Relaxed structures: P-3m1 La2O2S(0001) on F-43m GaAs(111)B

4 cells of La2O2S(0001) on 4 of GaAs(111)B, with [1-210] along [10-1]; the film is strained by −1.2% and −1.2% in the plane and +1.1% along its normal. The learned potential PET-MAD placed the film on the substrate, for up to three pairs of terminations. DFT then relaxed up to 6 Å on each side of the interface, with the rest of the substrate held and the rest of the film rigid, and the same atoms of each slab alone.

The interface (28 As, 28 Ga, 24 La, 24 O and 12 S atoms), relaxed in r2SCAN+rVV10:
116
Lattice="7.9899 0 0 -3.9949 6.9194 0 0 0 56" pbc="T T F"
As -0.003 0.291 7.146
Ga 3.992 2.481 7.062
As -1.746 3.308 7.145
As 1.741 3.31 7.143
Ga -2.154 5.673 7.063
Ga 2.153 5.671 7.059
As 0 6.915 7.206
Ga 0.002 0.004 9.628
Ga -1.991 3.454 9.628
Ga 1.993 3.455 9.625
Ga 0.003 6.918 9.702
As 1.993 1.155 10.492
As 6.001 1.155 10.493
As 0.002 4.604 10.492
As 3.996 4.611 10.482
Ga 1.998 1.153 12.929
Ga 5.992 1.153 12.929
Ga 0 4.613 12.929
Ga 3.995 4.613 12.929
As 0 2.307 13.744
As 3.995 2.307 13.744
As -1.998 5.766 13.744
As 1.998 5.766 13.744
Ga 0 2.307 16.191
Ga 3.995 2.307 16.191
Ga -1.998 5.766 16.191
Ga 1.998 5.766 16.191
As 0 0 17.006
As 3.995 0 17.006
As -1.997 3.46 17.006
As 1.997 3.46 17.006
Ga 0 0 19.452
Ga 3.995 0 19.452
Ga -1.997 3.46 19.452
Ga 1.997 3.46 19.452
As 1.998 1.153 20.268
As 5.992 1.153 20.268
As 0 4.613 20.268
As 3.995 4.613 20.268
Ga 1.998 1.153 22.714
Ga 5.992 1.153 22.714
Ga 0 4.613 22.714
Ga 3.995 4.613 22.714
As 3.995 2.297 23.479
As -1.99 5.771 23.48
As 1.988 5.772 23.473
As -0.002 2.307 23.686
Ga 3.985 2.177 25.893
Ga -1.892 5.838 25.894
Ga 1.88 5.833 25.886
Ga -0.027 2.32 26.258
As 2.089 3.52 26.81
As 5.857 3.537 26.832
As 3.987 6.807 26.813
As 3.993 0 26.994
Ga 3.957 4.631 27.998
O 3.971 4.622 29.828
O 1.942 1.18 29.934
O 6.013 1.183 29.93
O -0.02 4.573 29.93
La 3.977 0.005 30.335
La -0.018 0.095 30.475
La -1.943 3.423 30.472
La 1.902 3.421 30.476
S -0.019 2.312 32.434
S 3.978 2.312 32.391
S -2.015 5.77 32.391
S 1.981 5.77 32.391
La 3.979 4.616 34.35
La 1.988 1.153 34.364
La 5.97 1.153 34.364
La -0.016 4.624 34.364
O 3.978 0.004 35.008
O 7.973 0.004 35.008
O 1.981 3.464 35.008
O 5.976 3.464 35.008
O 1.981 1.157 36.8
O 5.976 1.157 36.8
O -0.017 4.617 36.8
O 3.978 4.617 36.8
La 3.978 0.004 37.448
La 7.973 0.004 37.448
La 1.981 3.463 37.448
La 5.975 3.463 37.448
S -0.017 2.311 39.408
S 3.978 2.311 39.408
S -2.014 5.77 39.408
S 1.98 5.77 39.408
La 1.981 1.157 41.369
La 5.976 1.157 41.369
La -0.017 4.617 41.369
La 3.978 4.617 41.369
O 3.978 0.004 42.017
O 7.973 0.004 42.017
O 1.981 3.464 42.017
O 5.976 3.464 42.017
O 1.981 1.157 43.809
O 5.976 1.157 43.809
O -0.017 4.617 43.809
O 3.978 4.617 43.809
La 1.98 3.457 44.452
La 5.975 3.457 44.452
La -0.018 6.916 44.452
La 3.977 6.916 44.452
S -0.02 2.307 46.424
S 3.975 2.307 46.424
S -2.018 5.767 46.424
S 1.977 5.767 46.424
La 1.98 1.151 48.406
La 5.975 1.151 48.406
La -0.018 4.611 48.406
La 3.977 4.611 48.406
O 1.981 3.458 48.993
O 5.976 3.458 48.993
O -0.017 6.918 48.993
O 3.978 6.918 48.993

The strained slab of P-3m1 La2O2S(0001) alone (24 La, 24 O and 12 S atoms), relaxed in r2SCAN+rVV10:
60
Lattice="7.9899 0 0 -3.9949 6.9194 0 0 0 33.6" pbc="T T F"
O 1.994 1.146 7.234
O 5.989 1.146 7.234
O -0.004 4.606 7.234
O 3.991 4.606 7.234
La 1.993 3.454 7.826
La 5.988 3.454 7.826
La -0.004 6.914 7.826
La 3.991 6.914 7.826
S -0.003 2.3 9.787
S 3.991 2.3 9.787
S -2.001 5.76 9.787
S 1.994 5.76 9.787
La 1.995 1.146 11.748
La 5.989 1.146 11.748
La -0.003 4.606 11.748
La 3.992 4.606 11.748
O 1.995 3.454 12.399
O 5.99 3.454 12.399
O -0.003 6.913 12.399
O 3.992 6.913 12.399
O 1.995 1.147 14.191
O 5.99 1.147 14.191
O -0.003 4.607 14.191
O 3.992 4.607 14.191
La 1.995 3.453 14.838
La 5.989 3.453 14.838
La -0.003 6.913 14.838
La 3.992 6.913 14.838
S -0.003 2.3 16.799
S 3.992 2.3 16.799
S -2 5.76 16.799
S 1.994 5.76 16.799
La 1.995 1.147 18.759
La 5.99 1.147 18.759
La -0.003 4.607 18.759
La 3.992 4.607 18.759
O 1.995 3.454 19.407
O 5.99 3.454 19.407
O -0.003 6.913 19.407
O 3.992 6.913 19.407
O 1.995 1.147 21.199
O 5.99 1.147 21.199
O -0.003 4.607 21.199
O 3.992 4.607 21.199
La 1.994 3.447 21.843
La 5.989 3.447 21.843
La -0.004 6.906 21.843
La 3.991 6.906 21.843
S -0.006 2.297 23.814
S 3.989 2.297 23.814
S -2.004 5.757 23.814
S 1.991 5.757 23.814
La 1.994 1.141 25.796
La 5.989 1.141 25.796
La -0.004 4.601 25.796
La 3.991 4.601 25.796
O 1.995 3.448 26.384
O 5.99 3.448 26.384
O -0.003 6.908 26.384
O 3.992 6.908 26.384

The interface (28 As, 28 Ga, 24 La, 24 O and 12 S atoms), relaxed in r2SCAN+rVV10:
116
Lattice="7.9899 0 0 -3.9949 6.9194 0 0 0 57.6" pbc="T T F"
As -2.003 5.761 6.868
Ga -2.003 3.704 8.426
Ga -3.782 6.794 8.434
Ga -0.223 6.79 8.436
As 5.984 1.148 8.955
Ga 1.994 3.463 9.309
As 1.994 1.129 9.574
As -0.03 4.619 9.575
As 4.017 4.624 9.578
Ga 5.992 1.155 11.672
Ga 1.997 1.166 11.996
Ga 0.011 4.606 11.996
Ga 3.985 4.607 11.999
As 0 2.307 12.73
As 3.995 2.307 12.73
As -1.998 5.766 12.73
As 1.998 5.766 12.73
Ga 0 2.307 15.177
Ga 3.995 2.307 15.177
Ga -1.998 5.766 15.177
Ga 1.998 5.766 15.177
As 0 0 15.992
As 3.995 0 15.992
As -1.997 3.46 15.992
As 1.997 3.46 15.992
Ga 0 0 18.438
Ga 3.995 0 18.438
Ga -1.997 3.46 18.438
Ga 1.997 3.46 18.438
As 1.998 1.153 19.254
As 5.992 1.153 19.254
As 0 4.613 19.254
As 3.995 4.613 19.254
Ga 1.998 1.153 21.7
Ga 5.992 1.153 21.7
Ga 0 4.613 21.7
Ga 3.995 4.613 21.7
As 0 2.307 22.516
As 3.995 2.307 22.516
As -1.998 5.766 22.516
As 1.998 5.766 22.516
Ga -0.007 2.285 24.959
Ga 3.986 2.311 24.977
Ga -2.019 5.778 24.96
Ga 2.011 5.781 24.959
As 7.986 0 25.755
As -1.973 3.478 25.774
As 1.956 3.482 25.774
As -0.005 6.887 25.773
Ga 3.988 0.542 28.145
Ga 2.47 3.184 28.139
Ga 5.517 3.191 28.145
Ga 3.994 6.917 28.183
As 1.93 1.123 29.243
As 6.051 1.117 29.238
As 3.985 4.681 29.242
O -0.013 2.316 31.679
O 3.983 2.303 31.739
O -2.001 5.758 31.666
O 1.972 5.757 31.678
La 3.983 0.004 32.236
La 1.994 3.451 32.239
La 5.975 3.452 32.236
La 3.981 6.917 32.252
S 1.979 1.145 34.206
S 5.986 1.146 34.205
S -0.013 4.61 34.203
S 3.984 4.617 34.206
La -0.012 2.303 36.16
La 3.983 2.303 36.16
La -2.009 5.762 36.16
La 1.985 5.762 36.16
O 1.986 3.456 36.81
O 5.981 3.456 36.81
O -0.012 6.915 36.81
O 3.983 6.915 36.81
O -0.012 2.302 38.602
O 3.983 2.302 38.602
O -2.009 5.762 38.602
O 1.986 5.762 38.602
La 1.986 3.456 39.25
La 5.981 3.456 39.25
La -0.012 6.916 39.25
La 3.983 6.916 39.25
S 1.986 1.149 41.211
S 5.981 1.149 41.211
S -0.012 4.609 41.211
S 3.983 4.609 41.211
La -0.012 2.302 43.171
La 3.983 2.302 43.171
La -2.009 5.762 43.171
La 1.986 5.762 43.171
O 1.986 3.456 43.819
O 5.981 3.456 43.819
O -0.012 6.915 43.819
O 3.983 6.915 43.819
O -0.012 2.302 45.611
O 3.983 2.302 45.611
O -2.009 5.762 45.611
O 1.986 5.762 45.611
La 1.979 3.453 46.254
La 5.974 3.453 46.254
La -0.018 6.913 46.254
La 3.977 6.913 46.254
S 1.981 1.15 48.226
S 5.976 1.15 48.226
S -0.016 4.61 48.226
S 3.979 4.61 48.226
La -0.017 2.3 50.208
La 3.978 2.3 50.208
La -2.015 5.76 50.208
La 1.98 5.76 50.208
O 1.981 3.453 50.795
O 5.976 3.453 50.795
O -0.016 6.912 50.795
O 3.979 6.912 50.795
